Relaxed surfaces of Th3La2 (I4/mmm)

Miller indices refer to the conventional cell with roughly a = 3.6 Å, c = 25.7 Å. A slab's termination, or an adsorbate's site, needn't be the most stable one. Unless it was free, the lattice is the bulk crystal's, which may come from another functional.

A (001) slab (2 La and 3 Th atoms), relaxed in r2SCAN+rVV10:
5
Lattice="3.5594 0 0 0 3.5594 0 0 0 25.6503" pbc="T T F"
La 0 0 7.907
Th 1.78 1.78 10.368
Th 0 0 12.825
Th 1.78 1.78 15.282
La 0 0 17.743
